Relaxed point defects in Li4Cs8SbAs3Ge12 (R3)

Each is one defect in a periodic cell, named by the atoms that it adds and removes. Nearby atoms may have rearranged, and its site needn't be the most stable one. Unless it was free, the lattice is the bulk crystal's, which may come from another functional.

One interstitial Sb atom (As6Cs16Ge24Li8Sb3, charge -2, atomic moments summing to 0.4 μB), loosely relaxed in r2SCAN:
57
Lattice="-6.8045 -11.7858 0 -13.609 0 0 0 -7.8572 -11.1943" pbc="T T T"
Cs -13.621 -15.662 -9.905
Cs -6.623 -15.663 -9.74
Ge -16.909 -13.632 -9.651
Cs -10.213 -9.939 -9.717
Cs -3.545 -9.769 -9.662
Ge -6.987 -7.609 -9.686
Ge -10.145 -13.838 -9.575
Sb -13.546 -7.813 -9.348
Cs -6.777 -11.706 -8.711
Cs -3.388 -5.956 -8.465
Cs -13.638 -11.734 -8.287
Cs -10.19 -5.843 -7.988
Li -6.812 -7.874 -7.055
Li -17.09 -13.724 -7.011
Li -10.186 -13.642 -6.946
Li -13.702 -7.852 -6.696
Ge -12.324 -14.955 -6.237
Ge -14.855 -14.9 -6.19
Ge -16.947 -11.221 -6.188
As -4.607 -9.036 -6.171
Ge -6.805 -5.336 -6.226
As -19.186 -15.06 -6.1
Ge -8.104 -15.073 -6.115
Ge -9.015 -9 -6.051
As -10.315 -11.145 -6.035
Ge -11.524 -8.963 -5.892
Ge -13.62 -5.427 -5.895
Ge -15.742 -9.075 -5.807
Cs -6.852 -11.804 -5.017
Cs -3.358 -5.897 -4.175
Cs -13.55 -11.707 -4.034
Ge -17.371 -10.038 -4.01
Cs -10.081 -5.82 -4.039
Ge -13.627 -3.768 -3.972
Ge -10.122 -9.789 -3.923
Sb -6.735 -3.893 -3.936
Cs -17.019 -13.664 -2.744
Cs -10.089 -13.612 -2.653
Cs -13.412 -7.789 -2.667
Cs -6.726 -8.181 -2.596
Li -16.543 -9.186 -1.764
Ge -19.702 -11.748 -1.69
Li -10.307 -9.925 -1.264
Li -13.47 -3.867 -1.311
Li -6.83 -3.779 -1.175
Ge -15.155 -10.878 -0.518
Ge -10.134 -7.412 -0.462
As -17.048 -7.157 -0.524
As -11.358 -5.199 -0.45
Ge -15.661 -4.922 -0.489
Ge -4.561 -4.919 -0.519
Ge -7.077 -1.288 -0.489
As -12.169 -11.292 -0.374
Ge -8.162 -11.136 -0.388
Ge -8.85 -5.262 -0.445
Ge -14.013 -1.681 -0.148
Sb -17.985 -10.619 -0.041

One interstitial As atom (As7Cs16Ge24Li8Sb2, charge +1), loosely relaxed in r2SCAN:
57
Lattice="-6.8045 -11.7858 0 -13.609 0 0 0 -7.8572 -11.1943" pbc="T T T"
Cs -3.409 -9.814 -9.858
Cs -13.862 -15.87 -9.806
Ge -10.095 -13.826 -9.746
Cs -10.225 -9.65 -9.727
Ge -6.834 -7.915 -9.651
Ge -16.948 -13.711 -9.573
Sb -13.634 -7.89 -9.583
Cs -6.238 -15.952 -9.464
Cs -10.188 -17.703 -8.442
Cs -13.626 -11.806 -8.402
Cs -6.743 -11.797 -8.392
Cs -10.062 -6.016 -8.229
Li -17.074 -13.81 -6.955
Li -6.693 -7.933 -7.027
Li -10.124 -13.724 -6.896
Li -13.567 -7.858 -6.837
Ge -14.868 -15.006 -6.258
Ge -12.34 -15.013 -6.342
Ge -6.775 -5.417 -6.282
Ge -8.025 -15.049 -6.062
Ge -16.938 -11.323 -6.129
As -10.176 -11.24 -6.093
Ge -15.67 -9.164 -6.104
Ge -11.418 -9.067 -6.057
Ge -8.888 -9.099 -6.106
As -4.562 -9.135 -6.131
As -19.127 -15.055 -5.922
Ge -13.563 -5.434 -5.938
Cs -6.741 -11.839 -4.332
Cs -3.326 -5.945 -4.26
Cs -13.478 -11.815 -4.241
Cs -10.12 -5.946 -4.212
Ge -16.949 -9.89 -4.045
Ge -10.101 -9.814 -4.021
Sb -6.725 -3.958 -4.027
Ge -13.646 -3.946 -3.906
Cs -6.5 -8.014 -2.994
Cs -17.019 -13.622 -2.875
Cs -13.75 -7.943 -2.841
Cs -3.347 -1.952 -2.775
Li -10.302 -9.982 -1.439
Li -16.99 -9.753 -1.375
Li -13.682 -3.871 -1.305
Li -6.658 -3.859 -1.324
Ge -13.668 -1.389 -0.707
Ge -19.121 -11.062 -0.631
Ge -8.029 -10.908 -0.648
As -11.499 -5.084 -0.634
Ge -14.912 -11.109 -0.54
As -12.405 -11.055 -0.491
Ge -10.949 -7.489 -0.492
As -16.976 -7.3 -0.457
Ge -15.791 -5.109 -0.482
Ge -9.101 -4.526 -0.496
Ge -6.82 -1.479 -0.546
As -8.6 -6.901 -0.446
Ge -4.71 -5.205 -0.409

One interstitial As atom (As7Cs16Ge24Li8Sb2, charge +3), loosely relaxed in r2SCAN:
57
Lattice="-6.8045 -11.7858 0 -13.609 0 0 0 -7.8572 -11.1943" pbc="T T T"
Cs -6.702 -15.829 -10.473
Cs -13.572 -15.715 -10.022
Cs -10.195 -9.858 -9.84
Cs -3.367 -9.802 -9.814
Sb -13.589 -7.893 -9.75
Ge -6.861 -7.781 -9.711
Ge -10.088 -13.909 -9.557
Ge -17.067 -13.76 -9.559
Cs -6.759 -11.477 -8.603
Cs -17.056 -17.673 -8.525
Cs -10.153 -17.738 -8.516
Cs -13.602 -11.777 -8.397
As -6.895 -14.711 -7.181
Li -6.715 -7.862 -7.092
Li -17.183 -13.686 -6.99
Li -10.17 -13.459 -7.029
Li -13.638 -7.875 -6.996
Ge -6.707 -5.196 -6.516
Ge -15.121 -15.17 -6.161
Ge -16.933 -11.244 -6.16
Ge -8.95 -8.925 -6.153
Ge -13.689 -5.253 -6.215
Ge -12.027 -15.04 -6.101
As -10.211 -11.093 -6.143
As -4.615 -9.082 -6.127
Ge -15.726 -9.048 -6.068
Ge -11.454 -8.917 -6.094
As -18.842 -15.25 -5.504
Ge -8.664 -15.163 -5.526
Cs -6.78 -11.736 -4.473
Cs -13.526 -11.56 -4.23
Ge -10.141 -9.74 -4.057
Ge -17.012 -9.876 -4.049
Cs -3.441 -6.171 -3.968
Sb -6.795 -3.712 -4.025
Cs -10.187 -6.07 -3.924
Ge -13.784 -3.907 -3.788
Cs -6.79 -7.97 -3.014
Cs -16.966 -13.64 -2.702
Cs -13.629 -7.883 -2.74
Cs -10.289 -13.617 -2.615
Li -10.284 -9.825 -1.436
Li -17.038 -9.695 -1.436
Li -13.528 -4.064 -1.178
Li -6.791 -3.96 -1.215
Ge -19.151 -11.102 -0.837
Ge -8.076 -11.075 -0.829
Ge -13.633 -1.484 -0.849
As -12.408 -11.069 -0.576
Ge -14.934 -11.022 -0.597
Ge -6.894 -1.415 -0.592
Ge -10.195 -7.39 -0.466
Ge -4.602 -5.096 -0.49
As -16.973 -7.283 -0.439
As -11.375 -5.169 -0.351
Ge -8.899 -5.223 -0.445
Ge -15.718 -5.123 -0.366

One interstitial As atom (As7Cs16Ge24Li8Sb2, charge -1), relaxed in r2SCAN:
57
Lattice="-6.8045 -11.7858 0 -13.609 0 0 0 -7.8572 -11.1943" pbc="T T T"
Cs -13.632 -15.822 -9.867
Cs -6.725 -15.67 -9.857
Cs -3.361 -9.868 -9.841
Ge -6.784 -7.984 -9.686
Ge -16.975 -13.758 -9.636
Cs -10.278 -9.65 -9.595
Sb -13.65 -7.783 -9.611
Ge -10.301 -13.716 -9.329
Cs -16.969 -17.611 -8.456
Cs -10.203 -17.627 -8.444
Cs -6.801 -11.796 -8.375
Cs -13.583 -11.829 -8.329
Li -6.654 -7.925 -7.069
Li -17.038 -13.86 -6.998
Li -10.218 -13.59 -6.785
Li -13.519 -7.836 -6.847
Ge -6.696 -5.404 -6.307
Ge -14.808 -15.014 -6.243
Ge -12.286 -14.977 -6.245
Ge -16.844 -11.384 -6.156
As -4.477 -9.197 -6.159
As -19.215 -14.997 -6.074
Ge -8.12 -14.977 -6.056
Ge -15.58 -9.222 -6.139
Ge -13.658 -5.362 -6.079
Ge -8.851 -9.055 -6.046
Ge -11.38 -8.992 -5.952
As -10.176 -11.173 -5.927
Cs -10.178 -5.837 -4.435
Cs -6.689 -11.875 -4.325
Cs -3.262 -5.968 -4.258
Cs -13.457 -11.85 -4.197
Ge -16.842 -9.954 -4.076
Sb -6.725 -4.041 -3.989
Ge -13.618 -3.931 -3.989
Ge -10.02 -9.674 -3.904
Cs -6.33 -8.136 -3.152
Cs -13.508 -7.838 -2.71
Cs -10.183 -2.073 -2.706
Cs -3.394 -1.958 -2.734
Li -16.916 -9.82 -1.403
As -8.489 -6.471 -1.427
Li -10.325 -9.689 -1.276
Li -13.601 -3.888 -1.336
Li -6.984 -4.346 -1.25
Ge -19.143 -11.045 -0.682
Ge -8.062 -10.91 -0.719
Ge -13.695 -1.383 -0.682
Ge -14.848 -11.217 -0.57
As -12.334 -11.178 -0.538
As -16.942 -7.325 -0.519
Ge -15.696 -5.157 -0.478
Ge -4.611 -5.16 -0.549
Ge -6.795 -1.644 -0.543
Ge -10.483 -7.27 -0.231
As -11.679 -5.034 -0.111
Ge -9.203 -4.57 -0.023

One interstitial As atom (As7Cs16Ge24Li8Sb2, charge -3), loosely relaxed in r2SCAN:
57
Lattice="-6.8045 -11.7858 0 -13.609 0 0 0 -7.8572 -11.1943" pbc="T T T"
Cs -13.447 -15.78 -10.036
Cs -10.101 -9.961 -9.935
Cs -3.333 -9.891 -9.858
Ge -6.651 -7.871 -9.796
Ge -10.21 -13.775 -9.552
Sb -13.485 -7.969 -9.634
Cs -6.655 -15.874 -9.46
Ge -16.937 -14.001 -9.382
Cs -16.512 -17.955 -8.966
Cs -13.506 -11.74 -8.365
Cs -3.388 -5.901 -8.281
Cs -6.852 -11.804 -8.23
Li -6.77 -7.887 -6.996
Li -13.891 -7.672 -6.964
Li -10.239 -13.595 -6.908
Li -17.629 -15.323 -6.832
As -12.023 -5.911 -6.683
Ge -12.439 -14.919 -6.378
Ge -9.101 -8.986 -6.373
Ge -11.571 -8.524 -6.43
Ge -15 -14.948 -6.309
Ge -15.749 -9.241 -6.272
Ge -6.831 -5.331 -6.332
Ge -8.149 -14.91 -6.154
Ge -17.209 -11.432 -6.207
As -4.625 -9.084 -6.149
As -10.079 -11.253 -6.048
As -5.817 -14.032 -5.684
Ge -14.232 -5.491 -5.723
Cs -13.524 -11.701 -4.432
Ge -10.412 -9.53 -4.29
Cs -6.939 -11.198 -4.177
Ge -16.933 -9.902 -4.162
Sb -6.786 -3.865 -4.053
Cs -3.56 -6.03 -4.033
Cs -9.957 -5.928 -3.995
Ge -13.881 -3.669 -3.978
Cs -13.563 -7.738 -3.061
Cs -17.165 -13.696 -2.987
Cs -10.106 -13.585 -3.01
Cs -6.744 -7.779 -2.458
Li -16.935 -9.8 -1.551
Li -10.182 -9.721 -1.622
Li -13.675 -3.944 -1.428
Li -6.699 -4.023 -1.257
Ge -13.687 -1.422 -0.829
As -12.204 -11.185 -0.7
Ge -19.113 -11.084 -0.7
Ge -14.714 -11.107 -0.718
Ge -8.05 -10.984 -0.609
Ge -6.706 -1.52 -0.642
As -11.384 -5.173 -0.513
As -16.932 -7.385 -0.432
Ge -10.143 -7.372 -0.411
Ge -8.869 -5.217 -0.373
Ge -4.634 -5.266 -0.218
Ge -15.719 -5.22 -0.243

One interstitial As atom (As7Cs16Ge24Li8Sb2, charge +2, atomic moments summing to 0.4 μB), relaxed in r2SCAN:
57
Lattice="-6.8045 -11.7858 0 -13.609 0 0 0 -7.8572 -11.1943" pbc="T T T"
Cs -6.704 -15.833 -10.469
Cs -13.56 -15.709 -9.957
Cs -10.193 -9.851 -9.845
Cs -3.37 -9.794 -9.823
Sb -13.589 -7.884 -9.75
Ge -6.865 -7.775 -9.686
Ge -10.07 -13.877 -9.561
Ge -17.082 -13.751 -9.573
Cs -6.771 -11.475 -8.599
Cs -10.191 -17.709 -8.474
Cs -17.015 -17.647 -8.47
Cs -13.611 -11.787 -8.407
As -6.833 -14.686 -7.178
Li -6.729 -7.86 -7.068
Li -17.108 -13.706 -6.987
Li -10.293 -13.504 -7.015
Li -13.637 -7.873 -6.996
Ge -6.751 -5.304 -6.37
Ge -14.991 -15.053 -6.219
Ge -12.238 -14.993 -6.219
As -10.224 -11.102 -6.156
Ge -13.686 -5.229 -6.216
Ge -16.96 -11.254 -6.146
Ge -15.719 -9.071 -6.078
As -4.609 -9.08 -6.135
Ge -8.952 -8.956 -6.139
Ge -11.462 -8.921 -6.082
Ge -8.639 -15.097 -5.56
As -18.798 -15.264 -5.505
Cs -6.782 -11.729 -4.464
Cs -13.529 -11.663 -4.254
Ge -10.166 -9.754 -4.053
Ge -17 -9.863 -4.049
Cs -3.466 -6.124 -4.024
Cs -10.082 -6.048 -3.967
Sb -6.782 -3.843 -4.009
Ge -13.775 -3.877 -3.812
Cs -6.775 -7.973 -3.009
Cs -16.922 -13.655 -2.709
Cs -13.616 -7.895 -2.734
Cs -3.521 -1.857 -2.638
Li -10.284 -9.823 -1.425
Li -17.044 -9.701 -1.431
Li -13.528 -4.075 -1.205
Li -6.8 -3.928 -1.235
Ge -19.156 -11.116 -0.846
Ge -8.087 -11.098 -0.828
Ge -13.626 -1.497 -0.844
Ge -14.937 -11.01 -0.569
As -12.418 -11.042 -0.559
Ge -10.174 -7.376 -0.477
As -16.971 -7.278 -0.46
Ge -4.623 -5.099 -0.494
Ge -6.877 -1.401 -0.55
As -11.379 -5.181 -0.359
Ge -8.891 -5.207 -0.444
Ge -15.73 -5.116 -0.381

One interstitial As atom (As7Cs16Ge24Li8Sb2, charge -2, atomic moments summing to 0.4 μB), loosely relaxed in r2SCAN:
57
Lattice="-6.8045 -11.7858 0 -13.609 0 0 0 -7.8572 -11.1943" pbc="T T T"
Cs -13.476 -15.778 -10.046
Cs -10.129 -9.962 -9.925
Cs -3.345 -9.894 -9.852
Ge -6.716 -7.874 -9.768
Sb -13.521 -7.942 -9.646
Cs -6.641 -15.803 -9.471
Ge -10.183 -13.787 -9.536
Ge -16.9 -13.959 -9.417
Cs -16.626 -17.957 -8.914
Cs -13.533 -11.754 -8.365
Cs -3.485 -5.96 -8.387
Cs -6.844 -11.699 -8.308
Li -6.789 -7.866 -6.995
Li -10.251 -13.595 -6.899
Li -13.854 -7.74 -6.948
Li -17.557 -15.329 -6.818
Ge -12.413 -14.959 -6.388
Ge -11.58 -8.672 -6.351
As -12.101 -5.885 -6.421
Ge -14.97 -14.884 -6.292
Ge -15.779 -9.201 -6.251
Ge -9.092 -8.977 -6.319
Ge -6.882 -5.32 -6.32
Ge -17.192 -11.425 -6.233
As -4.656 -9.098 -6.153
Ge -8.083 -14.735 -6.087
As -10.132 -11.227 -6.097
Ge -0.804 -5.42 -5.914
As -5.715 -13.929 -5.81
Cs -13.536 -11.69 -4.408
Cs -6.969 -11.245 -4.198
Ge -16.973 -9.928 -4.162
Ge -10.402 -9.588 -4.244
Cs -3.645 -6.106 -4.074
Ge -13.588 -3.727 -4.124
Sb -6.769 -3.845 -4.048
Cs -9.838 -6.006 -3.94
Cs -13.591 -7.679 -3.111
Cs -17.097 -13.684 -2.975
Cs -10.111 -13.679 -2.952
Cs -6.724 -7.824 -2.443
Li -10.223 -9.755 -1.582
Li -16.939 -9.778 -1.548
Li -13.575 -3.983 -1.455
Li -6.693 -4.018 -1.255
Ge -13.658 -1.431 -0.808
As -12.254 -11.169 -0.656
Ge -19.123 -11.079 -0.717
Ge -14.764 -11.108 -0.694
Ge -8.061 -11 -0.636
Ge -6.741 -1.514 -0.619
As -16.925 -7.369 -0.454
As -11.34 -5.189 -0.489
Ge -10.116 -7.394 -0.387
Ge -8.83 -5.239 -0.352
Ge -15.694 -5.209 -0.307
Ge -4.609 -5.239 -0.25

Cs in place of one Ge atom (As6Cs17Ge23Li8Sb2, charge +1), loosely relaxed in r2SCAN:
56
Lattice="-6.8045 -11.7858 0 -13.609 0 0 0 -7.8572 -11.1943" pbc="T T T"
Ge -9.054 -13.072 -10.938
Cs -13.92 -15.921 -9.964
Cs -6.717 -15.747 -9.821
Cs -3.328 -9.827 -9.824
Cs -10.211 -9.747 -9.827
Ge -10.865 -14.227 -9.563
Ge -17.04 -13.732 -9.615
Sb -13.613 -7.853 -9.592
Ge -6.839 -7.89 -9.603
Cs -13.682 -11.751 -8.522
Cs -3.439 -6.058 -8.517
Cs -6.405 -11.598 -8.342
Cs -10.28 -5.918 -8.344
Li -9.269 -13 -7.929
Li -17.034 -13.798 -6.99
Li -6.705 -7.897 -6.967
Li -13.635 -7.81 -6.831
Ge -7.977 -14.777 -6.279
Ge -14.972 -15.206 -6.162
As -10.235 -11.207 -6.195
Cs -11.413 -14.472 -6.132
Ge -16.922 -11.32 -6.074
As -4.566 -9.13 -6.071
Ge -11.458 -9.016 -6.094
Ge -8.942 -9.015 -6.128
Ge -7.075 -5.468 -6.095
Ge -13.81 -5.317 -6.125
As -19.114 -15.115 -6.05
Ge -15.672 -9.155 -6.041
Cs -6.752 -11.765 -4.31
Cs -13.613 -11.722 -4.073
Ge -10.143 -9.849 -4.068
Cs -3.369 -6.092 -4.1
Cs -10.341 -5.921 -4.089
Ge -13.793 -3.814 -4.081
Ge -16.975 -9.895 -3.991
Sb -6.868 -4.016 -3.767
Cs -6.839 -7.871 -2.779
Cs -13.595 -7.845 -2.761
Cs -10.229 -2.022 -2.822
Cs -3.394 -1.946 -2.555
Li -17.015 -9.771 -1.362
Li -10.317 -9.85 -1.412
Li -13.626 -3.976 -1.416
Li -7.101 -4.118 -1.087
Ge -19.186 -11.067 -0.689
Ge -8.103 -11.038 -0.667
Ge -13.648 -1.456 -0.67
Ge -10.147 -7.327 -0.563
Ge -14.932 -11.156 -0.488
As -12.414 -11.152 -0.496
As -17.111 -7.296 -0.482
Ge -15.822 -5.153 -0.51
As -11.449 -5.162 -0.477
Ge -4.74 -5.114 -0.484
Ge -6.844 -1.543 -0.452

Cs in place of one Ge atom (As6Cs17Ge23Li8Sb2, charge +3), relaxed in r2SCAN:
56
Lattice="-6.8045 -11.7858 0 -13.609 0 0 0 -7.8572 -11.1943" pbc="T T T"
Cs -13.628 -15.72 -10.019
Cs -6.693 -15.662 -9.865
Cs -10.127 -9.815 -9.913
Ge -10.221 -13.84 -9.757
Cs -3.307 -9.793 -9.817
Sb -13.547 -7.827 -9.594
Ge -16.881 -13.726 -9.541
Ge -6.814 -7.726 -9.528
Cs -3.261 -6.053 -8.593
Cs -17.083 -17.713 -8.456
Cs -13.61 -11.594 -8.531
Cs -6.39 -11.649 -8.4
Li -9.25 -12.85 -7.542
Li -17.139 -13.753 -6.945
Li -6.79 -8.1 -6.936
Li -13.665 -7.809 -6.832
Cs -11.594 -14.76 -6.377
Ge -8.089 -14.814 -6.238
Ge -9.032 -9.353 -6.218
Ge -13.876 -5.322 -6.156
As -19.211 -15.1 -6.075
Ge -16.928 -11.301 -6.071
Ge -11.524 -9.073 -6.121
As -4.584 -9.116 -6.071
As -10.597 -11.383 -5.997
Ge -15.695 -9.134 -6.036
Ge -15.282 -15.379 -5.863
Ge -7.403 -5.75 -5.841
Cs -6.752 -11.817 -4.328
Cs -10.753 -6.126 -4.168
Ge -10.215 -9.844 -4.054
Ge -13.836 -3.844 -4.081
Cs -13.698 -11.698 -3.978
Ge -17.01 -9.883 -3.989
Cs -3.348 -6.135 -4.005
Sb -7.233 -4.312 -3.638
Cs -17.154 -13.7 -2.778
Cs -6.81 -8.122 -2.776
Cs -13.72 -7.936 -2.734
Cs -3.293 -1.851 -2.577
Li -10.278 -9.843 -1.433
Li -17.009 -9.733 -1.366
Li -13.593 -3.944 -1.447
Li -6.688 -3.815 -0.978
Ge -19.141 -11.064 -0.699
Ge -8.061 -11.028 -0.653
Ge -10.132 -7.313 -0.659
Ge -8.904 -5.119 -0.684
Ge -13.612 -1.442 -0.657
As -11.388 -5.1 -0.606
Ge -15.684 -5.155 -0.452
Ge -14.898 -11.01 -0.425
As -12.37 -10.988 -0.402
As -17 -7.293 -0.405
Ge -4.58 -5.106 -0.403
Ge -6.786 -1.362 -0.382

Cs in place of one Ge atom (As6Cs17Ge23Li8Sb2, charge -1), loosely relaxed in r2SCAN:
56
Lattice="-6.8045 -11.7858 0 -13.609 0 0 0 -7.8572 -11.1943" pbc="T T T"
Cs -3.332 -9.788 -9.88
Cs -13.721 -15.802 -9.833
Cs -6.743 -15.708 -9.79
Cs -10.175 -9.889 -9.805
Ge -17.004 -13.73 -9.555
Sb -13.579 -7.845 -9.61
Ge -6.838 -7.835 -9.578
Ge -10.425 -13.99 -9.542
Cs -13.682 -11.77 -8.396
Cs -6.469 -11.593 -8.432
Cs -3.436 -6.01 -8.43
Cs -10.177 -5.882 -8.22
Li -9.223 -13.029 -7.459
Li -17.081 -13.847 -6.911
Li -6.715 -7.823 -6.926
Li -13.601 -7.863 -6.814
Cs -11.719 -14.505 -6.361
Ge -8.865 -9.041 -6.152
Ge -6.967 -5.473 -6.163
As -19.245 -15.062 -6.066
Ge -15.105 -15.127 -6.123
Ge -8.23 -15.009 -6.12
Ge -16.968 -11.327 -6.105
Ge -15.696 -9.168 -6.059
As -4.588 -9.117 -6.096
Ge -11.382 -9.02 -6.141
Ge -13.75 -5.383 -6.079
As -10.453 -11.343 -6.024
Cs -6.782 -11.814 -4.363
Cs -10.266 -5.904 -4.17
Cs -13.665 -11.816 -4.11
Ge -10.113 -9.79 -4.077
Cs -3.453 -6.043 -4.128
Ge -17.007 -9.902 -4.016
Ge -13.76 -3.891 -4.029
Sb -6.961 -4.041 -3.843
Cs -6.9 -7.83 -2.872
Cs -10.238 -2.106 -2.868
Cs -13.564 -7.861 -2.779
Cs -3.447 -1.955 -2.719
Li -10.336 -9.85 -1.447
Li -17.036 -9.745 -1.377
Li -13.601 -3.994 -1.384
Li -6.92 -3.988 -1.211
Ge -19.195 -11.072 -0.737
Ge -8.116 -11.045 -0.676
Ge -13.655 -1.462 -0.685
Ge -14.948 -11.094 -0.454
As -12.429 -11.103 -0.491
Ge -10.202 -7.38 -0.523
Ge -15.779 -5.144 -0.452
As -17.057 -7.293 -0.433
As -11.445 -5.185 -0.447
Ge -4.694 -5.123 -0.44
Ge -6.865 -1.479 -0.435
Ge -8.954 -5.238 -0.255

Cs in place of one Ge atom (As6Cs17Ge23Li8Sb2, charge -3), loosely relaxed in r2SCAN:
56
Lattice="-6.8045 -11.7858 0 -13.609 0 0 0 -7.8572 -11.1943" pbc="T T T"
Cs -13.721 -15.765 -9.969
Ge -10.642 -13.477 -9.932
Cs -10.098 -9.794 -9.801
Cs -3.367 -9.796 -9.762
Cs -6.986 -15.757 -9.66
Ge -16.956 -13.722 -9.722
Ge -6.856 -7.871 -9.671
Sb -13.542 -7.851 -9.573
Cs -17.227 -17.446 -8.615
Cs -6.72 -12.024 -8.475
Cs -10.222 -17.572 -8.445
Cs -13.772 -11.703 -8.118
Li -17.319 -13.829 -7.157
Li -10.212 -13.66 -7.027
Li -6.795 -7.871 -7.015
Li -13.704 -7.726 -6.813
Ge -6.803 -5.307 -6.4
Ge -14.929 -14.918 -6.341
Ge -12.386 -14.901 -6.32
Ge -8.257 -14.991 -6.202
As -19.349 -14.954 -6.142
Ge -17.049 -11.337 -6.113
As -10.239 -11.237 -6.076
Ge -15.79 -9.156 -6.079
Ge -11.509 -9.072 -6.122
Ge -8.977 -9.085 -6.135
As -4.69 -9.146 -6.053
Ge -13.818 -5.338 -6.118
Cs -10.17 -5.91 -4.827
Cs -6.795 -11.801 -4.375
Cs -3.423 -6.048 -4.304
Cs -13.555 -11.773 -4.206
Sb -6.845 -3.952 -4.054
Ge -17.032 -9.919 -4.01
Ge -10.209 -9.758 -4.033
Cs -13.939 -3.757 -2.97
Cs -16.968 -13.719 -2.852
Cs -13.6 -7.866 -2.698
Cs -3.515 -1.905 -2.699
Cs -6.8 -7.883 -2.636
Li -10.127 -9.883 -1.363
Li -16.943 -9.649 -1.397
As -11.028 -5.254 -1.444
Li -6.519 -4.045 -1.189
Ge -7.962 -11.296 -0.741
Ge -4.151 -5.03 -0.727
Ge -14.881 -11.103 -0.596
Ge -19.053 -10.994 -0.626
As -12.357 -11.101 -0.503
Ge -10.13 -7.37 -0.486
Ge -13.39 -1.63 -0.534
Ge -6.796 -1.496 -0.529
Ge -8.761 -5.261 -0.405
As -17.653 -7.544 -0.327
Ge -15.32 -4.895 -0.188
Li -12.903 -4.226 -0.043

Cs in place of one Ge atom (As6Cs17Ge23Li8Sb2, charge +2, atomic moments summing to 0.4 μB), loosely relaxed in r2SCAN:
56
Lattice="-6.8045 -11.7858 0 -13.609 0 0 0 -7.8572 -11.1943" pbc="T T T"
Ge -9.038 -13.043 -11.007
Cs -13.888 -15.901 -9.966
Cs -6.714 -15.727 -9.839
Cs -3.313 -9.824 -9.797
Cs -10.194 -9.735 -9.829
Ge -10.796 -14.237 -9.572
Ge -17.012 -13.717 -9.614
Ge -6.834 -7.871 -9.61
Sb -13.605 -7.844 -9.59
Cs -13.642 -11.708 -8.553
Cs -3.388 -6.069 -8.547
Cs -10.313 -5.926 -8.406
Cs -6.4 -11.58 -8.349
Li -9.22 -12.982 -7.96
Li -17.103 -13.745 -7.004
Li -6.71 -7.965 -6.986
Li -13.634 -7.812 -6.83
Ge -7.953 -14.767 -6.304
As -10.216 -11.214 -6.223
Ge -15.086 -15.234 -6.114
Cs -11.377 -14.486 -6.101
Ge -16.919 -11.308 -6.068
As -4.56 -9.117 -6.068
Ge -11.475 -9.05 -6.102
Ge -8.961 -9.006 -6.107
Ge -7.139 -5.527 -6.079
Ge -13.816 -5.317 -6.134
As -19.1 -15.13 -6.038
Ge -15.669 -9.145 -6.034
Cs -6.753 -11.766 -4.321
Cs -13.631 -11.667 -4.062
Ge -10.161 -9.889 -4.073
Cs -3.327 -6.13 -4.074
Cs -10.517 -6.02 -4.098
Ge -13.813 -3.808 -4.087
Ge -16.983 -9.891 -3.986
Sb -7.047 -4.109 -3.819
Cs -6.821 -7.959 -2.761
Cs -10.307 -1.98 -2.77
Cs -13.634 -7.876 -2.711
Cs -3.332 -1.901 -2.496
Li -17.018 -9.765 -1.36
Li -10.306 -9.846 -1.417
Li -13.614 -3.971 -1.424
Li -6.989 -4.057 -1.023
Ge -19.181 -11.066 -0.688
Ge -8.095 -11.035 -0.663
Ge -13.641 -1.454 -0.659
Ge -10.132 -7.317 -0.589
Ge -14.93 -11.135 -0.49
As -12.41 -11.114 -0.493
As -17.091 -7.298 -0.468
Ge -15.779 -5.165 -0.506
As -11.453 -5.162 -0.461
Ge -4.691 -5.107 -0.488
Ge -6.825 -1.507 -0.469

Cs in place of one Ge atom (As6Cs17Ge23Li8Sb2, charge -2, atomic moments summing to 0.3 μB), loosely relaxed in r2SCAN:
56
Lattice="-6.8045 -11.7858 0 -13.609 0 0 0 -7.8572 -11.1943" pbc="T T T"
Cs -13.619 -15.794 -9.902
Ge -10.702 -13.485 -9.874
Cs -6.705 -15.652 -9.781
Cs -10.144 -9.802 -9.806
Cs -3.339 -9.835 -9.782
Ge -6.843 -7.887 -9.656
Ge -16.967 -13.73 -9.61
Sb -13.574 -7.836 -9.569
Cs -17.16 -17.524 -8.588
Cs -10.099 -17.525 -8.514
Cs -6.802 -11.958 -8.406
Cs -13.713 -11.704 -8.075
Li -17.257 -13.836 -7.028
Li -10.19 -13.675 -7.04
Li -6.782 -7.875 -7.011
Li -13.667 -7.742 -6.795
Ge -6.782 -5.326 -6.368
Ge -8.201 -15.018 -6.333
Ge -14.895 -14.931 -6.322
Ge -12.352 -14.92 -6.299
Ge -13.734 -5.329 -6.245
As -19.31 -14.928 -6.126
Ge -17.029 -11.324 -6.081
As -10.236 -11.253 -6.065
Ge -15.787 -9.135 -6.068
Ge -11.498 -9.085 -6.108
Ge -8.97 -9.103 -6.133
As -4.683 -9.147 -6.071
Cs -10.145 -5.919 -4.813
Cs -6.783 -11.795 -4.346
Cs -3.429 -6.015 -4.347
Cs -13.623 -11.76 -4.177
Ge -17.046 -9.876 -4
Ge -10.197 -9.766 -4.023
Sb -6.828 -3.96 -4.038
Cs -14.019 -3.801 -3.035
Cs -17.003 -13.768 -2.845
Cs -10.375 -13.623 -2.795
Cs -13.565 -7.913 -2.719
Cs -6.824 -7.874 -2.629
As -11.126 -5.303 -1.477
Li -10.167 -9.848 -1.36
Li -17.072 -9.72 -1.375
Li -6.693 -4.016 -1.217
Ge -8.047 -11.291 -0.715
Ge -19.133 -11.057 -0.668
Ge -4.354 -5.013 -0.597
Ge -13.453 -1.62 -0.577
Ge -14.924 -11.086 -0.54
As -12.399 -11.08 -0.513
As -17.029 -7.33 -0.461
Ge -6.834 -1.474 -0.534
Ge -10.151 -7.357 -0.441
Ge -8.882 -5.201 -0.384
Ge -15.457 -5.125 -0.28
Li -12.967 -4.209 -0.058
